Relaxed structures: P-3m1 PtTe2(0001) on Fm-3m Cu(111)

3 cells of PtTe2(0001) on 7 of Cu(111), with [1-100] along [2-31]; the film is strained by −4.6% and −4.6% in the plane and +8.1% along its normal. The learned potential PET-MAD placed the film on the substrate, for up to three pairs of terminations. DFT then relaxed up to 6 Å on each side of the interface, with the rest of the substrate held and the rest of the film rigid, and the same atoms of each slab alone.

The interface (42 Cu, 9 Pt and 18 Te atoms), relaxed in r2SCAN+rVV10:
69
Lattice="-1.262 6.5574 0 -5.0479 -4.3716 0 0 0 40.32" pbc="T T F"
Cu -5.047 -1.462 6.61
Cu -2.523 -1.462 6.61
Cu -3.785 0.724 6.61
Cu -1.261 0.724 6.61
Cu -5.047 2.91 6.61
Cu -2.523 2.91 6.61
Cu -1.261 5.095 6.61
Cu -5.048 -2.92 8.637
Cu -3.786 -0.734 8.637
Cu -1.262 -0.734 8.637
Cu -5.048 1.452 8.637
Cu -2.524 1.452 8.637
Cu -3.786 3.638 8.637
Cu -1.262 3.638 8.637
Cu -3.781 -2.184 10.67
Cu -5.043 0.002 10.67
Cu -2.519 0.002 10.67
Cu -6.305 2.188 10.67
Cu -3.781 2.188 10.67
Cu -1.257 2.188 10.67
Cu -2.519 4.374 10.67
Cu -5.047 -1.454 12.728
Cu -2.526 -1.455 12.719
Cu -3.788 0.729 12.727
Cu -1.262 0.73 12.729
Cu -5.049 2.912 12.718
Cu -2.519 2.916 12.72
Cu -1.26 5.099 12.729
Cu -5.033 -2.921 14.768
Cu -3.769 -0.737 14.783
Cu -1.258 -0.739 14.77
Cu -5.043 1.457 14.783
Cu -2.518 1.455 14.772
Cu -3.778 3.635 14.754
Cu -1.257 3.63 14.784
Cu -3.777 -2.198 16.82
Cu -5.036 -0.005 16.794
Cu -2.513 0.01 16.82
Cu -3.768 2.18 16.819
Cu -1.236 2.176 16.816
Cu -2.513 4.375 16.816
Cu -1.261 6.543 16.815
Te -3.748 3.648 19.143
Te -1.222 0.729 19.154
Te -5.006 0.003 19.292
Pt -2.9 -0.728 20.734
Pt -5.428 2.193 20.733
Pt -1.646 2.916 20.73
Te -4.587 -2.186 22.174
Te -3.322 1.467 22.174
Te -2.071 5.102 22.172
Te -4.989 0 24.95
Te -1.204 0.729 24.95
Te -3.727 3.643 24.95
Pt -2.887 -0.727 26.42
Pt -5.411 2.188 26.42
Pt -1.625 2.916 26.42
Te -4.57 -2.183 27.892
Te -3.308 1.46 27.892
Te -2.046 5.103 27.892
Te -4.987 -0.001 30.775
Te -1.201 0.727 30.775
Te -3.725 3.642 30.775
Pt -2.884 -0.73 32.242
Pt -5.408 2.185 32.242
Pt -1.622 2.913 32.242
Te -4.566 -2.185 33.736
Te -3.304 1.458 33.736
Te -2.042 5.101 33.736

The strained slab of P-3m1 PtTe2(0001) alone (9 Pt and 18 Te atoms), relaxed in r2SCAN+rVV10:
27
Lattice="-1.262 6.5574 0 -5.0479 -4.3716 0 0 0 28" pbc="T T F"
Te -5.003 0.006 6.704
Te -1.217 0.735 6.704
Te -3.741 3.649 6.704
Pt -2.898 -0.723 8.182
Pt -5.422 2.192 8.182
Pt -1.636 2.92 8.182
Te -4.583 -2.179 9.618
Te -3.321 1.464 9.618
Te -2.059 5.107 9.618
Te -4.998 0.006 12.531
Te -1.212 0.735 12.531
Te -3.736 3.649 12.531
Pt -2.895 -0.721 14.002
Pt -5.419 2.193 14.002
Pt -1.633 2.922 14.002
Te -4.578 -2.177 15.474
Te -3.316 1.466 15.474
Te -2.054 5.109 15.474
Te -4.996 0.004 18.357
Te -1.21 0.733 18.357
Te -3.734 3.647 18.357
Pt -2.892 -0.724 19.823
Pt -5.416 2.19 19.823
Pt -1.63 2.919 19.823
Te -4.574 -2.18 21.318
Te -3.313 1.463 21.318
Te -2.051 5.106 21.318
